Relaxed surfaces of Li2BeSiO4 (Pc)

Miller indices refer to the conventional cell with roughly a = 4.7 Å, b = 4.9 Å, c = 7.7 Å, beta = 127.7°. A slab's termination, or an adsorbate's site, needn't be the most stable one. Unless it was free, the lattice is the bulk crystal's, which may come from another functional.

A (010) slab (6 Be, 12 Li, 24 O and 6 Si atoms), relaxed in r2SCAN:
48
Lattice="4.692 0 0 -0.0003 6.0736 0 0 0 27.4545" pbc="T T F"
Li 4.628 0.007 7.087
O 2.762 5.926 7.105
O 3.057 3.233 7.349
Be 4.555 3.103 7.582
Li 2.358 1.507 7.85
O 0.693 4.385 7.765
Si 2.332 4.603 7.878
O 0.384 1.722 8.12
O 2.699 4.703 9.496
Si 4.64 1.493 9.699
Li 4.691 4.563 9.711
O 3.025 1.315 9.788
O 0.675 0.17 10.286
Li 2.347 3.023 10.436
Be 2.307 6.038 10.369
O 0.376 2.819 10.557
O 2.731 5.85 11.965
Be 4.643 3.015 12.149
Li 0.002 6.06 12.089
O 3.017 3.204 12.247
O 0.676 4.355 12.744
Si 2.299 4.538 12.843
Li 2.349 1.487 12.855
O 0.378 1.687 13.041
O 2.724 4.724 14.414
Si 4.646 1.502 14.611
Li 0.003 4.524 14.6
O 3.022 1.318 14.711
O 0.671 0.167 15.207
Be 2.297 6.052 15.306
Li 2.349 3.023 15.366
O 0.385 2.813 15.489
O 2.722 5.856 16.898
Li 0.001 6.06 17.019
Be 4.653 3.001 17.086
O 3.021 3.207 17.168
Li 2.345 1.526 17.743
O 0.679 4.351 17.667
Si 2.294 4.53 17.756
O 0.353 1.666 17.959
O 2.73 4.759 19.335
Si 4.678 1.566 19.577
Li 0.012 4.544 19.605
O 3.039 1.348 19.69
Be 2.209 0.066 19.873
O 0.712 0.196 20.105
O 0.416 2.889 20.35
Li 2.282 3.044 20.368

A (011) slab (6 Be, 12 Li, 24 O and 6 Si atoms), relaxed in r2SCAN with the first 16 atoms held:
48
Lattice="4.692 0 0 -0.0003 7.8243 0 0 0 24.9771" pbc="T T F"
Li 2.347 0.571 10.859
O 0.377 0.839 10.874
O 2.725 6.501 11.241
Li 0.002 6.731 11.197
Li 2.348 3.349 11.849
O 0.379 3.259 12.066
Si 4.643 1.685 12.209
O 3.021 1.604 12.403
O 0.675 5.831 12.791
Si 2.297 6.038 12.752
O 3.017 4.625 13.128
Be 4.644 4.414 13.17
O 0.671 1.027 13.514
Be 2.298 0.942 13.713
O 2.723 7.17 13.853
Li 0.001 7.13 14.118
Li 2.29 5.155 7.064
O 0.428 5.452 7.116
Li 4.645 3.623 7.287
O 2.781 3.415 7.451
Li 2.286 0.158 8.122
O 0.396 0.086 8.286
Si 4.662 6.335 8.361
O 3.02 6.274 8.578
O 0.676 2.687 8.932
Si 2.305 2.913 8.88
Be 4.632 1.277 9.239
O 3.008 1.485 9.311
Be 2.27 5.597 9.841
O 0.654 5.726 9.754
O 2.685 4.011 10.087
Li 4.671 3.993 10.144
Li 2.299 3.625 14.509
O 0.371 3.962 14.777
Li 4.674 2.065 14.93
O 2.693 1.789 15.13
Li 2.335 6.47 15.661
O 0.389 6.385 15.955
Si 4.639 4.808 16.091
O 3.02 4.762 16.303
Si 2.311 1.31 16.639
Be 4.541 7.63 16.683
O 0.682 1.107 16.766
O 3.051 7.739 16.978
Be 2.195 3.879 17.24
O 0.688 4.137 17.383
O 2.74 2.496 17.683
Li 4.625 2.491 17.907

A (032) slab (16 Be, 32 Li, 64 O and 16 Si atoms), relaxed in r2SCAN with the first 64 atoms held:
128
Lattice="4.692 0 0 -0.0009 20.7202 0 0 0 27.1505" pbc="T T F"
O 2.723 2.675 11.192
O 0.67 4.39 11.169
Be 2.298 4.27 11.349
O 0.675 9.246 11.346
Si 2.297 9.456 11.346
Li 0.001 2.587 11.445
Li 2.347 14.669 11.408
O 2.725 17.879 11.392
Li 0.001 18.114 11.392
Li 2.346 19.812 11.368
O 0.376 20.072 11.432
Be 4.644 7.782 11.457
O 3.016 7.998 11.455
Si 4.643 12.967 11.454
O 3.021 12.852 11.63
O 0.379 14.541 11.604
O 2.722 10.365 12.638
O 0.67 12.08 12.615
O 2.725 4.849 12.838
Li 0.002 5.084 12.838
Li 2.347 6.782 12.814
Be 2.297 11.959 12.795
O 0.674 16.935 12.792
Si 2.296 17.145 12.792
Li 2.348 1.639 12.854
O 0.376 7.042 12.878
Li 0 10.277 12.891
Be 4.643 15.472 12.903
O 3.016 15.687 12.901
Si 4.642 20.657 12.9
O 0.379 1.51 13.05
O 3.02 20.542 13.076
O 2.722 18.055 14.084
O 0.67 19.769 14.061
O 0.675 3.905 14.238
Si 2.297 4.114 14.238
Be 2.297 19.649 14.241
Be 4.644 2.441 14.349
O 3.017 2.657 14.346
Si 4.643 7.626 14.346
Li 2.347 9.328 14.3
O 2.725 12.538 14.284
Li 0.001 12.773 14.284
Li 2.346 14.471 14.259
O 0.376 14.731 14.324
Li 0 17.966 14.337
O 3.021 7.511 14.522
O 0.379 9.2 14.496
O 2.723 5.024 15.53
O 0.67 6.739 15.507
Li 2.347 1.441 15.705
Be 2.298 6.618 15.686
O 0.675 11.594 15.684
Si 2.297 11.804 15.684
Li 2.347 17.018 15.745
O 2.725 20.228 15.73
Li 0.001 20.463 15.73
O 0.377 1.701 15.77
Li 0.001 4.936 15.783
Be 4.644 10.131 15.795
O 3.016 10.346 15.792
Si 4.643 15.316 15.792
O 0.379 16.889 15.942
O 3.021 15.201 15.967
Li 4.636 15.832 6.943
Li 2.29 17.365 7.048
O 2.777 15.574 7.079
O 0.428 17.641 7.141
O 0.694 14.551 8.401
Si 2.331 14.803 8.388
O 2.76 2.549 8.515
Li 4.635 2.813 8.453
Li 2.276 4.337 8.497
Si 4.666 18.287 8.528
O 0.41 4.678 8.555
O 3.053 13.341 8.603
Li 2.291 19.953 8.601
O 3.024 18.183 8.731
O 0.4 19.848 8.744
Be 4.553 13.348 8.829
Si 2.307 1.797 9.841
Li 2.348 12.035 9.798
O 2.687 15.67 9.772
Be 2.277 17.279 9.848
O 0.66 17.426 9.777
Be 4.636 0.12 9.914
O 0.679 1.564 9.895
Li 4.613 10.331 9.904
Li 4.685 15.687 9.919
O 3.01 0.313 10.012
Si 4.664 5.279 9.963
Li 2.284 6.912 10.032
O 2.743 10.232 10.016
O 0.385 12.394 9.984
O 3.028 5.187 10.204
O 0.405 6.84 10.234
Be 2.191 14.193 16.786
Be 4.565 17.965 16.907
O 2.719 12.745 16.989
O 0.695 14.453 16.953
Li 4.685 7.512 17.112
Li 2.322 9.144 17.054
Si 2.34 19.471 17.129
Si 4.66 2.284 17.235
Li 2.349 4.019 17.186
O 2.697 7.191 17.218
O 0.348 9.381 17.247
O 3.079 18.041 17.23
O 0.711 19.239 17.228
Li 0.013 12.641 17.277
O 0.4 3.857 17.429
O 3.04 2.198 17.461
Be 2.22 1.156 18.236
O 0.709 1.369 18.371
Be 4.558 4.954 18.387
O 2.77 20.441 18.38
Si 2.326 6.455 18.624
Li 4.652 20.371 18.629
O 3.068 5.016 18.693
O 0.7 6.211 18.708
Si 4.673 10.073 18.703
Li 2.28 11.736 18.674
O 0.419 11.601 18.772
O 3.037 9.944 18.924
Be 2.212 8.896 19.673
O 0.706 9.107 19.828
O 2.756 7.441 19.85
Li 4.641 7.425 20.067
